Relaxed structures from a DFT study of Re on Mo's site in free-standing monolayer MoS2 (2H) under 2% biaxial compression

They can include metastable forms and reference structures, such as a clean host or a free molecule. Learned potentials proposed many of the starting structures, and made any amorphous part.

A slab (Mo35ReS72, charge +2, net moment 1 μB), relaxed in r2SCAN+rVV10:
108
Lattice="18.6531 0 0 -9.3265 16.154 0 0 0 19" pbc="T T F"
S -0.001 1.775 7.93
S 3.111 1.797 7.918
S 6.219 1.794 7.92
S 9.324 1.794 7.92
S 12.436 1.797 7.92
S 15.543 1.795 7.917
S -1.553 4.482 7.923
S 1.554 4.479 7.92
S 4.661 4.486 7.919
S 7.773 4.49 7.92
S 10.883 4.485 7.919
S 13.986 4.485 7.92
S -3.108 7.175 7.92
S -0.002 7.175 7.921
S 3.11 7.178 7.922
S 6.22 7.177 7.92
S 9.324 7.178 7.92
S 12.435 7.181 7.92
S -4.669 9.872 7.92
S -1.554 9.874 7.921
S 1.558 9.87 7.921
S 4.664 9.873 7.922
S 7.773 9.874 7.919
S 10.881 9.87 7.921
S -6.222 12.57 7.92
S -3.111 12.564 7.922
S -0.001 12.565 7.921
S 3.113 12.569 7.921
S 6.225 12.567 7.921
S 9.325 12.561 7.917
S -7.788 15.264 7.932
S -4.671 15.257 7.919
S -1.556 15.261 7.921
S 1.559 15.257 7.921
S 4.669 15.259 7.923
S 7.79 15.269 7.931
Re 0.001 0 9.5
Mo 3.104 0.004 9.499
Mo 6.21 -0.001 9.499
Mo 9.329 0 9.499
Mo 12.439 0.005 9.5
Mo 15.553 0.004 9.501
Mo 1.552 2.684 9.499
Mo 4.666 2.693 9.499
Mo 7.772 2.695 9.499
Mo 10.879 2.691 9.499
Mo 13.993 2.69 9.5
Mo 17.098 2.683 9.5
Mo 0.004 5.378 9.499
Mo 3.108 5.38 9.499
Mo 6.214 5.382 9.499
Mo 9.33 5.383 9.499
Mo 12.434 5.387 9.499
Mo 15.542 5.379 9.499
Mo -4.661 8.075 9.499
Mo -1.556 8.077 9.499
Mo 1.551 8.073 9.499
Mo 4.668 8.075 9.499
Mo 7.772 8.081 9.499
Mo 10.878 8.074 9.499
Mo -6.222 10.775 9.499
Mo -3.114 10.767 9.499
Mo 0.004 10.768 9.499
Mo 3.11 10.774 9.499
Mo 6.222 10.771 9.5
Mo 9.327 10.768 9.499
Mo -4.668 13.465 9.499
Mo -1.556 13.467 9.499
Mo 1.556 13.461 9.499
Mo 4.671 13.462 9.5
Mo 7.779 13.469 9.5
Mo 10.874 13.463 9.499
S -0.002 1.775 11.069
S 3.112 1.798 11.081
S 6.219 1.794 11.078
S 9.324 1.794 11.078
S 12.435 1.798 11.079
S 15.543 1.795 11.083
S -1.553 4.482 11.076
S 1.555 4.48 11.079
S 4.662 4.486 11.079
S 7.773 4.49 11.077
S 10.882 4.485 11.078
S 13.986 4.486 11.078
S -3.108 7.176 11.078
S -0.003 7.175 11.078
S 3.11 7.178 11.076
S 6.22 7.177 11.078
S 9.324 7.178 11.078
S 12.435 7.182 11.078
S -4.668 9.871 11.077
S -1.555 9.874 11.077
S 1.558 9.87 11.078
S 4.664 9.872 11.077
S 7.773 9.873 11.08
S 10.882 9.869 11.077
S -6.222 12.57 11.079
S -3.11 12.564 11.076
S -0.002 12.565 11.077
S 3.113 12.569 11.078
S 6.225 12.567 11.079
S 9.326 12.561 11.082
S -7.786 15.264 11.067
S -4.671 15.257 11.08
S -1.556 15.261 11.077
S 1.558 15.257 11.078
S 4.669 15.259 11.077
S 7.79 15.268 11.07

A slab (Mo35ReS72, charge +1), relaxed in r2SCAN+rVV10:
108
Lattice="18.6531 0 0 -9.3265 16.154 0 0 0 19" pbc="T T F"
S 0 1.776 7.933
S 3.112 1.796 7.919
S 6.218 1.796 7.921
S 9.327 1.796 7.921
S 12.435 1.796 7.921
S 15.542 1.796 7.919
S -1.554 4.481 7.923
S 1.553 4.481 7.923
S 4.664 4.487 7.922
S 7.772 4.487 7.921
S 10.88 4.487 7.921
S 13.988 4.487 7.921
S -3.11 7.176 7.923
S 0 7.176 7.923
S 3.11 7.176 7.923
S 6.219 7.179 7.922
S 9.326 7.178 7.921
S 12.434 7.179 7.921
S -4.666 9.872 7.923
S -1.555 9.871 7.923
S 1.556 9.871 7.923
S 4.667 9.872 7.923
S 7.773 9.87 7.922
S 10.88 9.87 7.922
S -6.222 12.567 7.923
S -3.111 12.565 7.923
S 0.001 12.565 7.922
S 3.113 12.566 7.923
S 6.223 12.568 7.923
S 9.327 12.561 7.918
S -7.788 15.265 7.933
S -4.668 15.258 7.922
S -1.556 15.258 7.922
S 1.557 15.259 7.922
S 4.67 15.259 7.922
S 7.789 15.266 7.934
Re 0.001 0 9.5
Mo 3.103 0.003 9.5
Mo 6.214 0.002 9.499
Mo 9.327 0.002 9.499
Mo 12.44 0.003 9.499
Mo 15.551 0.004 9.5
Mo 1.555 2.685 9.5
Mo 4.664 2.692 9.5
Mo 7.772 2.693 9.499
Mo 10.881 2.693 9.499
Mo 13.989 2.692 9.499
Mo 17.099 2.684 9.5
Mo 0 5.378 9.5
Mo 3.109 5.379 9.5
Mo 6.218 5.384 9.499
Mo 9.326 5.384 9.499
Mo 12.434 5.384 9.499
Mo 15.544 5.379 9.5
Mo -1.555 8.074 9.5
Mo 1.555 8.074 9.5
Mo 4.665 8.076 9.5
Mo 7.773 8.076 9.499
Mo 10.88 8.076 9.499
Mo 13.987 8.075 9.499
Mo -3.112 10.769 9.499
Mo 0 10.769 9.499
Mo 3.112 10.77 9.5
Mo 6.223 10.772 9.5
Mo 9.326 10.768 9.5
Mo 12.43 10.771 9.5
Mo -4.668 13.464 9.5
Mo -1.556 13.463 9.499
Mo 1.557 13.463 9.499
Mo 4.669 13.465 9.5
Mo 7.78 13.465 9.5
Mo 10.875 13.464 9.5
S 0 1.776 11.067
S 3.112 1.796 11.081
S 6.218 1.796 11.077
S 9.327 1.796 11.077
S 12.434 1.796 11.077
S 15.541 1.796 11.081
S -1.554 4.481 11.077
S 1.553 4.481 11.077
S 4.665 4.487 11.078
S 7.773 4.487 11.077
S 10.88 4.487 11.077
S 13.988 4.487 11.078
S -3.11 7.177 11.076
S 0 7.176 11.077
S 3.11 7.177 11.076
S 6.219 7.178 11.077
S 9.326 7.178 11.077
S 12.434 7.179 11.077
S -4.666 9.871 11.076
S -1.555 9.871 11.076
S 1.556 9.871 11.076
S 4.666 9.872 11.076
S 7.773 9.87 11.078
S 10.88 9.87 11.077
S -6.222 12.567 11.077
S -3.111 12.565 11.076
S 0.001 12.565 11.076
S 3.112 12.566 11.076
S 6.223 12.568 11.077
S 9.327 12.56 11.082
S -7.787 15.265 11.067
S -4.668 15.258 11.077
S -1.556 15.258 11.076
S 1.556 15.258 11.075
S 4.669 15.259 11.077
S 7.79 15.266 11.067

A slab (Mo35ReS72, net moment 1 μB), relaxed in r2SCAN+rVV10:
108
Lattice="18.6531 0 0 -9.3265 16.154 0 0 0 19" pbc="T T F"
S -0.021 1.752 7.95
S 3.105 1.789 7.921
S 6.216 1.792 7.922
S 9.322 1.794 7.923
S 12.425 1.798 7.922
S 15.521 1.807 7.92
S -1.556 4.488 7.912
S 1.547 4.469 7.924
S 4.66 4.482 7.924
S 7.768 4.487 7.923
S 10.877 4.489 7.923
S 13.981 4.494 7.922
S -3.109 7.177 7.924
S 0.001 7.174 7.925
S 3.108 7.173 7.924
S 6.216 7.18 7.923
S 9.324 7.182 7.923
S 12.433 7.183 7.923
S -4.661 9.87 7.923
S -1.552 9.869 7.924
S 1.558 9.869 7.923
S 4.667 9.875 7.924
S 7.774 9.877 7.924
S 10.882 9.874 7.922
S -6.212 12.561 7.923
S -3.104 12.561 7.922
S 0.004 12.562 7.924
S 3.114 12.566 7.925
S 6.229 12.579 7.924
S 9.329 12.569 7.922
S -7.742 15.238 7.891
S -4.658 15.252 7.923
S -1.552 15.254 7.923
S 1.557 15.257 7.924
S 4.662 15.257 7.913
S 7.798 15.294 7.95
Mo 9.326 -0.001 9.5
Mo 15.507 0.028 9.501
Mo 1.548 2.675 9.5
Mo 4.66 2.684 9.5
Mo 7.768 2.692 9.5
Mo 10.873 2.694 9.5
Mo 13.973 2.701 9.5
Mo 17.055 2.712 9.5
Mo -3.106 5.382 9.5
Mo -0.004 5.375 9.5
Mo 3.104 5.374 9.5
Mo 6.214 5.384 9.5
Mo 9.323 5.386 9.5
Mo 12.43 5.389 9.5
Mo -4.664 8.077 9.5
Mo -1.554 8.074 9.5
Mo 1.555 8.074 9.5
Mo 4.664 8.076 9.5
Mo 7.77 8.079 9.5
Mo 10.879 8.08 9.5
Mo -6.215 10.767 9.5
Mo -3.107 10.767 9.5
Mo 0.004 10.766 9.5
Mo 3.112 10.769 9.5
Mo 6.223 10.778 9.5
Mo 9.331 10.775 9.5
Mo -7.762 13.47 9.5
Mo -4.657 13.457 9.5
Mo -1.552 13.46 9.5
Mo 1.557 13.462 9.5
Mo 4.669 13.469 9.5
Mo 7.783 13.474 9.5
Re -9.224 16.094 9.5
Mo -6.22 16.14 9.5
Mo -3.106 16.151 9.5
Mo 3.113 16.152 9.501
S -0.021 1.752 11.05
S 3.105 1.789 11.078
S 6.216 1.792 11.078
S 9.322 1.794 11.077
S 12.425 1.798 11.079
S 15.522 1.807 11.081
S -1.556 4.489 11.088
S 1.547 4.469 11.076
S 4.66 4.481 11.075
S 7.768 4.487 11.077
S 10.877 4.489 11.077
S 13.981 4.494 11.079
S -3.109 7.177 11.076
S 0.001 7.174 11.075
S 3.108 7.173 11.076
S 6.216 7.179 11.077
S 9.324 7.182 11.077
S 12.433 7.183 11.077
S -4.661 9.87 11.077
S -1.552 9.869 11.076
S 1.558 9.869 11.077
S 4.667 9.874 11.076
S 7.774 9.876 11.076
S 10.882 9.874 11.078
S -6.212 12.56 11.077
S -3.104 12.561 11.078
S 0.004 12.562 11.077
S 3.114 12.565 11.075
S 6.229 12.578 11.076
S 9.329 12.569 11.078
S -7.742 15.238 11.109
S -4.658 15.252 11.076
S -1.552 15.254 11.077
S 1.556 15.257 11.077
S 4.662 15.257 11.088
S 7.799 15.294 11.051

A slab (Mo35ReS72, charge +1), relaxed in HSE06:
108
Lattice="18.5239 0 0 -9.262 16.0422 0 0 0 19" pbc="T T F"
S 0.001 1.768 7.94
S 3.09 1.784 7.929
S 6.175 1.784 7.931
S 9.262 1.784 7.929
S 12.349 1.784 7.928
S 15.434 1.785 7.927
S -1.543 4.452 7.931
S 1.543 4.452 7.933
S 4.632 4.456 7.932
S 7.718 4.456 7.931
S 10.805 4.457 7.93
S 13.892 4.457 7.93
S -3.088 7.128 7.932
S 0 7.127 7.932
S 3.088 7.127 7.933
S 6.175 7.129 7.931
S 9.262 7.129 7.93
S 12.348 7.13 7.93
S -4.633 9.804 7.932
S -1.545 9.802 7.931
S 1.545 9.802 7.931
S 4.634 9.803 7.931
S 7.719 9.802 7.93
S 10.805 9.802 7.93
S -6.178 12.479 7.931
S -3.089 12.478 7.931
S 0 12.478 7.93
S 3.09 12.478 7.93
S 6.179 12.48 7.93
S 9.263 12.474 7.927
S -7.731 15.158 7.94
S -4.635 15.153 7.931
S -1.545 15.153 7.931
S 1.545 15.153 7.93
S 4.636 15.153 7.929
S 7.732 15.159 7.939
Re 0 0 9.5
Mo 3.082 0.003 9.501
Mo 6.171 0.002 9.5
Mo 9.262 0.002 9.499
Mo 12.354 0.003 9.498
Mo 15.443 0.003 9.498
Mo 1.544 2.667 9.501
Mo 4.632 2.674 9.501
Mo 7.719 2.674 9.5
Mo 10.806 2.674 9.499
Mo 13.893 2.674 9.499
Mo 16.981 2.667 9.5
Mo 0 5.342 9.501
Mo 3.087 5.342 9.501
Mo 6.175 5.347 9.501
Mo 9.262 5.347 9.5
Mo 12.349 5.347 9.499
Mo 15.436 5.343 9.5
Mo -1.544 8.018 9.5
Mo 1.544 8.019 9.5
Mo 4.633 8.02 9.5
Mo 7.719 8.021 9.5
Mo 10.805 8.02 9.5
Mo 13.891 8.02 9.5
Mo -3.09 10.695 9.5
Mo 0 10.695 9.499
Mo 3.09 10.696 9.499
Mo 6.179 10.697 9.499
Mo 9.262 10.694 9.499
Mo 12.345 10.696 9.5
Mo -4.635 13.371 9.5
Mo -1.545 13.37 9.499
Mo 1.546 13.37 9.498
Mo 4.636 13.372 9.498
Mo 7.725 13.372 9.499
Mo 10.8 13.371 9.5
S 0 1.767 11.06
S 3.091 1.784 11.073
S 6.176 1.783 11.07
S 9.263 1.783 11.068
S 12.349 1.783 11.068
S 15.433 1.784 11.071
S -1.544 4.451 11.069
S 1.543 4.451 11.07
S 4.633 4.456 11.071
S 7.719 4.456 11.07
S 10.805 4.456 11.069
S 13.891 4.456 11.069
S -3.089 7.128 11.068
S 0 7.127 11.069
S 3.088 7.128 11.069
S 6.175 7.13 11.07
S 9.262 7.129 11.07
S 12.348 7.129 11.069
S -4.633 9.803 11.068
S -1.544 9.803 11.068
S 1.545 9.803 11.068
S 4.634 9.804 11.068
S 7.719 9.803 11.069
S 10.805 9.802 11.069
S -6.178 12.479 11.069
S -3.089 12.478 11.068
S 0.001 12.479 11.067
S 3.09 12.479 11.066
S 6.179 12.48 11.067
S 9.262 12.474 11.072
S -7.731 15.158 11.06
S -4.634 15.152 11.07
S -1.544 15.153 11.068
S 1.546 15.153 11.066
S 4.635 15.153 11.067
S 7.732 15.159 11.059

A slab (Mo35ReS72, charge -1), relaxed in r2SCAN+rVV10:
108
Lattice="18.6531 0 0 -9.3265 16.154 0 0 0 19" pbc="T T F"
S -7.706 15.218 7.829
S 3.095 1.782 7.92
S 6.212 1.788 7.921
S 9.317 1.794 7.924
S 12.416 1.801 7.921
S 15.503 1.818 7.922
S -1.558 4.493 7.902
S 1.541 4.457 7.924
S 4.652 4.474 7.927
S 7.764 4.487 7.924
S 10.874 4.491 7.925
S 13.974 4.501 7.921
S -3.108 7.176 7.925
S 0.001 7.17 7.927
S 3.107 7.171 7.924
S 6.214 7.182 7.924
S 9.322 7.187 7.924
S 12.432 7.188 7.925
S -4.657 9.87 7.922
S -1.548 9.867 7.924
S 1.561 9.868 7.924
S 4.669 9.878 7.924
S 7.778 9.888 7.928
S 10.884 9.881 7.922
S -6.207 12.563 7.926
S -3.098 12.558 7.921
S 0.008 12.561 7.924
S 3.118 12.568 7.928
S 6.237 12.591 7.925
S 9.331 12.583 7.92
S -4.656 15.248 7.925
S -1.549 15.252 7.922
S 1.558 15.257 7.926
S 4.657 15.256 7.902
S -0.044 1.722 7.972
S 7.813 15.33 7.971
Mo 15.471 0.046 9.501
Mo 1.536 2.665 9.5
Mo 4.656 2.672 9.499
Mo 7.763 2.69 9.5
Mo 10.866 2.696 9.501
Mo 13.96 2.709 9.501
Mo 17.022 2.733 9.501
Mo -3.103 5.381 9.501
Mo -0.007 5.369 9.501
Mo 3.097 5.37 9.5
Mo 6.209 5.384 9.5
Mo 9.32 5.388 9.5
Mo 12.425 5.396 9.501
Mo -4.662 8.08 9.501
Mo -1.552 8.073 9.501
Mo 1.556 8.072 9.5
Mo 4.664 8.077 9.5
Mo 7.769 8.085 9.5
Mo 10.878 8.086 9.5
Mo -6.209 10.766 9.5
Mo -3.102 10.766 9.5
Mo 0.008 10.764 9.501
Mo 3.114 10.77 9.501
Mo 6.224 10.786 9.501
Mo 9.34 10.786 9.5
Mo -7.749 13.499 9.5
Mo -4.647 13.452 9.5
Mo -1.548 13.457 9.5
Mo 1.559 13.462 9.501
Mo 4.673 13.475 9.501
Mo 7.786 13.491 9.501
Re -9.124 16.037 9.5
Mo -6.238 16.115 9.5
Mo -3.101 16.148 9.5
Mo -0.001 16.151 9.501
Mo 3.115 16.151 9.501
S -0.043 1.722 11.029
S 7.814 15.33 11.03
S 3.095 1.782 11.079
S 6.211 1.788 11.078
S 9.317 1.794 11.076
S 12.415 1.801 11.082
S 15.503 1.818 11.081
S -1.558 4.493 11.1
S 1.541 4.457 11.076
S 4.653 4.474 11.072
S 7.763 4.487 11.075
S 10.873 4.492 11.077
S 13.974 4.501 11.082
S -3.108 7.177 11.077
S 0.002 7.17 11.074
S 3.107 7.171 11.076
S 6.214 7.181 11.075
S 9.322 7.187 11.076
S 12.431 7.188 11.077
S -4.657 9.87 11.079
S -1.548 9.867 11.077
S 1.561 9.868 11.078
S 4.669 9.877 11.077
S 7.779 9.888 11.073
S 10.884 9.881 11.079
S -6.207 12.563 11.074
S -3.098 12.558 11.079
S 0.007 12.561 11.077
S 3.118 12.567 11.074
S 6.237 12.591 11.077
S 9.331 12.582 11.08
S -4.656 15.248 11.074
S -1.55 15.252 11.079
S 1.557 15.258 11.077
S 4.657 15.256 11.1
S -7.705 15.218 11.171

A slab (Mo35ReS72, charge -1, net moment 2 μB), relaxed in r2SCAN+rVV10:
108
Lattice="18.6531 0 0 -9.3265 16.154 0 0 0 19" pbc="T T F"
S 3.11 1.796 7.922
S 6.219 1.795 7.92
S 9.327 1.793 7.923
S 12.435 1.795 7.92
S 15.543 1.797 7.922
S -1.547 4.488 7.908
S 1.547 4.49 7.906
S 4.663 4.486 7.923
S 7.77 4.485 7.923
S 10.884 4.485 7.922
S 13.99 4.486 7.923
S -3.105 7.175 7.924
S 0 7.177 7.924
S 3.106 7.176 7.924
S 6.216 7.179 7.924
S 9.327 7.178 7.925
S 12.437 7.179 7.923
S -4.66 9.87 7.923
S -1.555 9.871 7.921
S 1.556 9.871 7.922
S 4.661 9.871 7.923
S 7.772 9.873 7.924
S 10.882 9.873 7.924
S -6.224 12.567 7.924
S -3.108 12.563 7.923
S 0.001 12.563 7.925
S 3.109 12.563 7.923
S 6.225 12.568 7.924
S 9.327 12.557 7.917
S -7.76 15.251 7.903
S -4.668 15.255 7.924
S -1.555 15.256 7.924
S 1.556 15.257 7.924
S 4.669 15.254 7.924
S 7.762 15.254 7.906
S 0.001 1.73 7.966
Mo 3.108 0.006 9.5
Mo 9.327 0 9.5
Mo 15.542 0.008 9.5
Mo 1.578 2.723 9.5
Mo 4.664 2.691 9.5
Mo 7.774 2.693 9.5
Mo 10.879 2.693 9.5
Mo 13.989 2.691 9.5
Mo 17.075 2.719 9.5
Mo -3.097 5.377 9.5
Mo 0.001 5.38 9.5
Mo 3.097 5.377 9.5
Mo 6.217 5.385 9.5
Mo 9.327 5.377 9.5
Mo 12.436 5.385 9.5
Mo -4.662 8.075 9.5
Mo -1.552 8.079 9.5
Mo 1.552 8.079 9.5
Mo 4.663 8.076 9.5
Mo 7.77 8.077 9.5
Mo 10.884 8.077 9.5
Mo -6.215 10.767 9.5
Mo -3.108 10.769 9.5
Mo 0 10.763 9.5
Mo 3.108 10.769 9.5
Mo 6.216 10.767 9.5
Mo 9.327 10.77 9.5
Mo -7.779 13.47 9.5
Mo -4.662 13.459 9.5
Mo -1.556 13.462 9.5
Mo 1.557 13.463 9.5
Mo 4.664 13.46 9.5
Mo 7.78 13.471 9.5
Re 9.331 16.033 9.5
Mo -3.112 16.151 9.5
Mo 3.113 16.151 9.5
S 0.001 1.73 11.033
S 3.11 1.796 11.077
S 6.219 1.795 11.079
S 9.327 1.793 11.076
S 12.435 1.795 11.08
S 15.543 1.797 11.078
S -1.547 4.488 11.091
S 1.547 4.49 11.093
S 4.663 4.486 11.076
S 7.77 4.485 11.077
S 10.884 4.485 11.077
S 13.99 4.486 11.076
S -3.105 7.175 11.075
S 0 7.177 11.075
S 3.106 7.176 11.076
S 6.216 7.179 11.076
S 9.327 7.177 11.075
S 12.437 7.179 11.076
S -4.66 9.87 11.077
S -1.555 9.871 11.078
S 1.556 9.871 11.078
S 4.661 9.87 11.077
S 7.772 9.873 11.076
S 10.882 9.873 11.076
S -6.224 12.567 11.076
S -3.108 12.563 11.077
S 0 12.563 11.075
S 3.109 12.563 11.077
S 6.225 12.568 11.076
S 9.327 12.557 11.083
S -7.76 15.251 11.097
S -4.668 15.255 11.075
S -1.555 15.256 11.076
S 1.556 15.257 11.076
S 4.669 15.255 11.076
S 7.763 15.254 11.095

A slab (Mo35ReS72, charge -1), relaxed in HSE06:
108
Lattice="18.5239 0 0 -9.262 16.0422 0 0 0 19" pbc="T T F"
S -7.63 15.1 7.837
S 3.073 1.763 7.932
S 6.168 1.775 7.93
S 9.25 1.782 7.932
S 12.322 1.788 7.929
S 15.383 1.813 7.93
S 1.527 4.421 7.933
S 4.619 4.442 7.936
S -1.552 4.465 7.908
S 7.707 4.457 7.933
S 10.793 4.463 7.933
S 13.874 4.477 7.929
S -3.087 7.13 7.932
S 0.003 7.118 7.936
S 3.086 7.118 7.934
S 6.171 7.132 7.933
S 9.256 7.139 7.933
S 12.344 7.141 7.932
S -4.62 9.799 7.93
S -1.533 9.796 7.931
S 1.553 9.798 7.932
S 4.64 9.811 7.934
S 7.725 9.821 7.936
S 10.809 9.813 7.93
S -6.151 12.466 7.933
S -3.068 12.466 7.928
S 0.012 12.471 7.931
S 3.099 12.481 7.935
S 6.197 12.509 7.933
S 9.272 12.499 7.932
S -4.609 15.136 7.933
S -1.535 15.143 7.93
S 1.544 15.15 7.932
S 4.619 15.154 7.908
S -0.055 1.703 7.988
S 7.76 15.239 7.988
Mo 15.352 0.056 9.5
Mo 1.522 2.643 9.5
Mo 4.623 2.653 9.5
Mo 7.707 2.672 9.5
Mo 10.786 2.678 9.5
Mo 13.853 2.697 9.5
Mo 16.889 2.719 9.5
Mo -0.009 5.329 9.5
Mo 3.074 5.33 9.5
Mo 6.164 5.346 9.5
Mo -3.085 5.352 9.5
Mo 9.251 5.354 9.5
Mo 12.335 5.363 9.5
Mo -4.629 8.024 9.5
Mo -1.54 8.016 9.5
Mo 1.547 8.015 9.5
Mo 4.631 8.021 9.5
Mo 7.714 8.031 9.5
Mo 10.801 8.032 9.5
Mo -6.162 10.687 9.5
Mo -3.074 10.688 9.5
Mo 0.01 10.689 9.5
Mo 3.094 10.695 9.5
Mo 6.183 10.715 9.5
Mo 9.275 10.712 9.5
Mo -7.677 13.391 9.5
Mo -4.604 13.353 9.5
Mo -1.531 13.361 9.5
Mo 1.549 13.368 9.5
Mo 4.642 13.385 9.5
Mo 7.734 13.403 9.5
Re -9.031 15.91 9.5
Mo -6.173 15.995 9.5
Mo -3.074 16.035 9.5
Mo -0.001 16.039 9.5
Mo 3.085 16.038 9.5
S -0.055 1.703 11.012
S 7.76 15.239 11.012
S 3.073 1.763 11.068
S 6.168 1.775 11.07
S 9.25 1.782 11.068
S 12.322 1.788 11.071
S 15.383 1.813 11.07
S 1.527 4.421 11.067
S 4.619 4.442 11.064
S -1.552 4.465 11.092
S 7.707 4.457 11.067
S 10.793 4.463 11.067
S 13.874 4.477 11.071
S -3.087 7.13 11.068
S 0.003 7.118 11.065
S 3.085 7.118 11.067
S 6.171 7.132 11.067
S 9.256 7.139 11.067
S 12.344 7.141 11.068
S -4.62 9.799 11.07
S -1.533 9.796 11.069
S 1.553 9.798 11.068
S 4.64 9.811 11.067
S 7.725 9.821 11.064
S 10.809 9.813 11.07
S -6.151 12.466 11.067
S -3.068 12.466 11.072
S 0.012 12.471 11.069
S 3.099 12.481 11.065
S 6.197 12.509 11.067
S 9.271 12.5 11.068
S -4.609 15.136 11.067
S -1.535 15.143 11.07
S 1.544 15.15 11.068
S 4.619 15.154 11.092
S -7.63 15.1 11.163

A slab (Mo35ReS72, charge -1, net moment 2 μB), relaxed in HSE06:
108
Lattice="18.5239 0 0 -9.262 16.0422 0 0 0 19" pbc="T T F"
S 3.084 1.78 7.935
S 6.171 1.783 7.931
S 9.261 1.783 7.932
S 12.35 1.784 7.93
S 15.436 1.783 7.934
S -1.536 4.471 7.909
S 1.535 4.476 7.905
S 4.625 4.458 7.934
S 7.715 4.455 7.933
S 10.807 4.455 7.933
S 13.897 4.46 7.933
S -3.084 7.132 7.932
S 0 7.137 7.934
S 3.084 7.133 7.932
S 6.171 7.13 7.932
S 9.261 7.128 7.933
S 12.352 7.13 7.932
S -4.627 9.803 7.931
S -1.542 9.808 7.93
S 1.543 9.809 7.93
S 4.628 9.805 7.931
S 7.717 9.802 7.933
S 10.807 9.802 7.933
S -6.172 12.472 7.931
S -3.084 12.477 7.931
S 0.001 12.48 7.932
S 3.086 12.479 7.931
S 6.175 12.476 7.932
S 9.262 12.467 7.93
S -7.692 15.13 7.909
S -4.63 15.15 7.933
S 7.699 15.14 7.915
S -1.543 15.152 7.931
S 1.544 15.153 7.931
S 4.63 15.151 7.932
S 0.001 1.707 7.99
Mo 9.262 0 9.5
Mo 15.427 0.002 9.5
Mo -1.571 2.728 9.5
Mo 1.567 2.737 9.5
Mo 4.63 2.675 9.5
Mo 7.717 2.673 9.5
Mo 10.805 2.674 9.5
Mo 13.891 2.677 9.5
Mo 6.171 5.349 9.5
Mo 9.261 5.345 9.5
Mo 12.351 5.349 9.5
Mo -3.074 5.351 9.5
Mo 0.001 5.353 9.5
Mo 3.073 5.352 9.5
Mo -4.628 8.022 9.5
Mo -1.543 8.029 9.5
Mo 1.543 8.03 9.5
Mo 4.629 8.024 9.5
Mo 7.716 8.02 9.5
Mo 10.807 8.02 9.5
Mo -6.17 10.69 9.5
Mo -3.085 10.696 9.5
Mo 0.001 10.698 9.5
Mo 3.086 10.697 9.5
Mo 6.171 10.693 9.5
Mo 9.262 10.69 9.5
Mo -7.711 13.363 9.5
Mo -4.626 13.366 9.5
Mo -1.542 13.37 9.5
Mo 1.544 13.371 9.5
Mo 4.629 13.368 9.5
Mo 7.714 13.367 9.5
Re 9.274 15.882 9.5
Mo -6.172 16.035 9.5
Mo -3.087 16.04 9.5
Mo 3.087 16.041 9.5
S 0.001 1.707 11.01
S 3.084 1.78 11.065
S 6.171 1.783 11.069
S 9.261 1.783 11.068
S 12.35 1.784 11.069
S 15.436 1.783 11.066
S -1.536 4.471 11.091
S 1.535 4.476 11.095
S 4.625 4.458 11.066
S 7.715 4.455 11.067
S 10.807 4.455 11.067
S 13.897 4.46 11.066
S -3.084 7.132 11.068
S 0 7.137 11.066
S 3.084 7.133 11.068
S 6.171 7.13 11.068
S 9.261 7.128 11.067
S 12.352 7.13 11.068
S -4.627 9.803 11.069
S -1.542 9.808 11.069
S 1.543 9.809 11.07
S 4.628 9.805 11.069
S 7.717 9.802 11.067
S 10.807 9.802 11.067
S -6.172 12.472 11.068
S -3.084 12.477 11.069
S 0.001 12.48 11.068
S 3.086 12.479 11.069
S 6.175 12.476 11.068
S 9.262 12.467 11.07
S -7.692 15.129 11.091
S -4.63 15.149 11.067
S 7.699 15.14 11.086
S -1.543 15.152 11.068
S 1.544 15.153 11.068
S 4.63 15.151 11.068
